Relaxed surfaces of CaSiTeO6 (P312)

Miller indices refer to the conventional cell with roughly a = 4.9 Å, c = 5.0 Å. A slab's termination, or an adsorbate's site, needn't be the most stable one. Unless it was free, the lattice is the bulk crystal's, which may come from another functional.

A (10-11) slab (4 Ca, 24 O, 4 Si and 4 Te atoms), relaxed in r2SCAN with the first 15 atoms held:
36
Lattice="4.9213 0 0 2.4606 6.6284 0 0 0 26.9542" pbc="T T F"
O 3.074 6.571 10.97
Si 2.461 4.919 11.332
O 1.607 3.356 11.588
Ca 2.461 1.148 11.876
O 5.915 5.62 12.102
Te 4.921 4.005 12.42
O 4.307 2.249 12.906
O 3.314 4.937 12.916
O 1.467 1.299 14.038
O 5.535 3.83 14.234
Si 4.921 2.178 14.596
O 4.068 0.615 14.853
Ca 2.461 5.036 15.14
O 3.454 2.88 15.366
Te 2.461 1.265 15.684
O 3.854 0.252 7.59
O 2.931 2.63 7.66
O 4.078 6.25 8.249
Si 2.521 1.214 8.305
Ca 4.684 3.833 8.514
O 0.952 1.8 8.944
Te 4.914 0.132 9.139
O 1.859 4.988 9.634
O 3.339 1.075 9.816
O 3.928 4.034 10.783
O 0.852 2.194 16.201
O 4.277 6.161 16.24
O 6.378 5.197 17.253
O 3.07 1.118 17.528
Si 4.925 6.102 17.909
O 4.113 4.497 18.167
Ca 5.002 2.301 18.365
O 0.997 0.108 18.726
Te 2.407 5.081 18.875
O 1.956 3.407 19.478
O 5.811 6.094 19.45

A (0001) slab (6 Ca, 36 O, 6 Si and 6 Te atoms), relaxed in r2SCAN:
54
Lattice="4.9213 0 0 0 8.5239 0 0 0 30.2498" pbc="T T F"
Ca 0.029 8.522 7.967
O 1.554 6.007 8.942
O 4.054 1.641 9.037
O 1.435 2.626 9.004
O 4.324 4.15 9.023
O 3.901 6.944 8.982
O 1.938 8.477 8.961
Si 0.018 2.867 10.039
Te 0.011 5.639 9.995
Si 2.444 7.077 10.033
Te 2.451 1.464 10.091
O 3.314 5.897 11.038
O 0.969 6.978 11.046
O 0.837 1.621 11.11
O 3.47 2.714 11.105
O 0.655 4.183 11.087
O 3.066 8.439 11.057
Ca 2.475 4.293 12.587
Ca 4.909 8.493 12.591
O 4.078 1.635 14.088
O 1.478 2.713 14.092
O 4.309 4.179 14.1
O 1.596 5.906 14.096
O 3.917 6.952 14.092
O 1.847 8.444 14.085
Te 2.467 1.42 15.114
Si 0.008 2.84 15.122
Te 4.915 5.682 15.135
Si 2.452 7.102 15.128
O 0.864 1.644 16.153
O 3.465 2.69 16.157
O 0.614 4.182 16.165
O 3.304 5.897 16.161
O 0.983 6.974 16.158
O 3.073 8.441 16.15
Ca 4.907 0.031 17.663
Ca 2.473 4.231 17.659
O 1.624 5.883 19.14
O 3.912 6.976 19.145
O 4.068 1.635 19.212
O 1.492 2.716 19.204
O 4.316 4.177 19.193
O 1.806 8.444 19.163
Si 0.016 2.815 20.217
Te 0.01 5.726 20.159
Si 2.443 7.129 20.21
Te 2.449 1.377 20.254
O 3.328 5.903 21.212
O 1.025 6.888 21.246
O 3.057 8.412 21.226
O 0.907 1.745 21.308
O 3.481 2.682 21.268
O 0.523 4.215 21.289
Ca 2.432 4.26 22.283

A (2-1-12) slab (6 Ca, 36 O, 6 Si and 6 Te atoms), relaxed in r2SCAN:
54
Lattice="7.0704 0 0 0 8.5239 0 0 0 26.1723" pbc="T T F"
O 1.605 4.341 7.65
O 3.598 2.469 8.313
O 3.478 5.967 8.359
Ca 5.137 4.488 8.725
Te 1.895 2.892 8.815
Si 2.01 5.612 8.891
O 0.207 5.858 8.923
O 7.069 2.62 9.056
O 6.769 0.08 9.26
O 1.83 1.452 10.078
O 2.185 4.309 10.051
O 1.976 6.928 10.086
Ca 3.694 8.482 10.335
Si 0.045 1.39 10.384
Te 0.088 7.121 10.38
O 5.37 1.588 10.739
O 5.297 6.827 10.811
O 5.155 4.336 11.047
O 0.349 0.081 11.569
O 0.239 2.603 11.73
O 0.144 5.833 11.832
Te 5.459 2.834 12.206
Si 5.473 5.677 12.197
Ca 1.862 4.263 12.339
O 3.709 5.796 12.554
O 3.602 2.636 12.67
O 3.421 0.071 12.801
O 5.802 4.333 13.372
O 5.62 6.898 13.502
O 5.513 1.534 13.618
Ca 0.29 0.001 13.833
Si 3.749 1.415 13.975
Te 3.763 7.096 13.966
O 2.008 1.571 14.34
O 1.913 6.865 14.442
O 1.803 4.343 14.603
O 4.068 0.074 15.125
O 3.925 2.565 15.361
O 3.853 5.85 15.433
Te 2.064 2.859 15.793
Ca 5.528 4.22 15.838
Si 2.107 5.652 15.788
O 7.037 0.047 16.121
O 0.176 2.666 16.087
O 0.322 5.714 16.094
O 2.453 4.342 16.912
O 2.153 6.882 17.116
O 1.945 1.596 17.249
Si 0.142 1.35 17.281
Ca 4.085 0.226 17.447
Te 0.257 7.154 17.358
O 5.744 1.705 17.813
O 5.624 6.731 17.86
O 0.547 0.079 18.522

A (11-22) slab (6 Ca, 36 O, 6 Si and 6 Te atoms), relaxed in r2SCAN:
54
Lattice="7.0704 0 0 0 8.5239 0 0 0 24.4095" pbc="T T F"
O 2.634 4.349 7.297
O 0.37 1.625 7.565
O 0.447 6.661 7.642
O 3.113 6.69 7.709
O 3.242 1.713 7.797
Ca 5.287 4.376 7.936
Te 1.689 2.794 7.986
Si 1.639 5.68 8.016
O 0.494 4.262 8.295
O 4.702 0.094 9.203
Ca 7.06 8.297 9.155
O 4.888 2.683 9.44
Si 3.581 1.444 9.527
Te 3.517 7.123 9.506
O 4.967 5.846 9.555
O 2.06 5.812 9.685
O 2.357 0.106 9.761
O 2.214 2.65 9.784
O 6.419 4.389 11.071
O 6.567 6.916 11.199
O 3.874 1.55 11.286
O 6.717 1.608 11.3
Te 5.279 2.87 11.338
Si 5.234 5.712 11.349
Ca 1.712 4.283 11.428
O 3.895 6.914 11.385
O 4.078 4.358 11.586
O 1.06 0.096 12.823
Ca 3.426 0.021 12.982
O 1.243 2.652 13.025
Si 6.975 1.45 13.06
O 1.264 5.812 13.123
O 5.492 5.87 13.109
Te 6.93 7.132 13.072
O 5.641 2.654 13.21
O 5.79 0.127 13.339
O 2.781 4.368 14.648
O 2.924 6.912 14.626
O 3.078 1.55 14.724
O 0.171 1.584 14.855
Te 1.621 2.861 14.904
Si 1.558 5.706 14.882
O 0.25 6.945 14.969
O 0.436 4.356 15.206
Ca 5.148 4.036 15.255
O 4.644 0 16.115
Si 3.499 1.418 16.394
Te 3.449 7.056 16.423
Ca 6.921 0.114 16.474
O 1.896 5.975 16.613
O 2.025 2.428 16.701
O 4.691 2.399 16.768
O 4.768 5.887 16.845
O 2.504 0.087 17.112
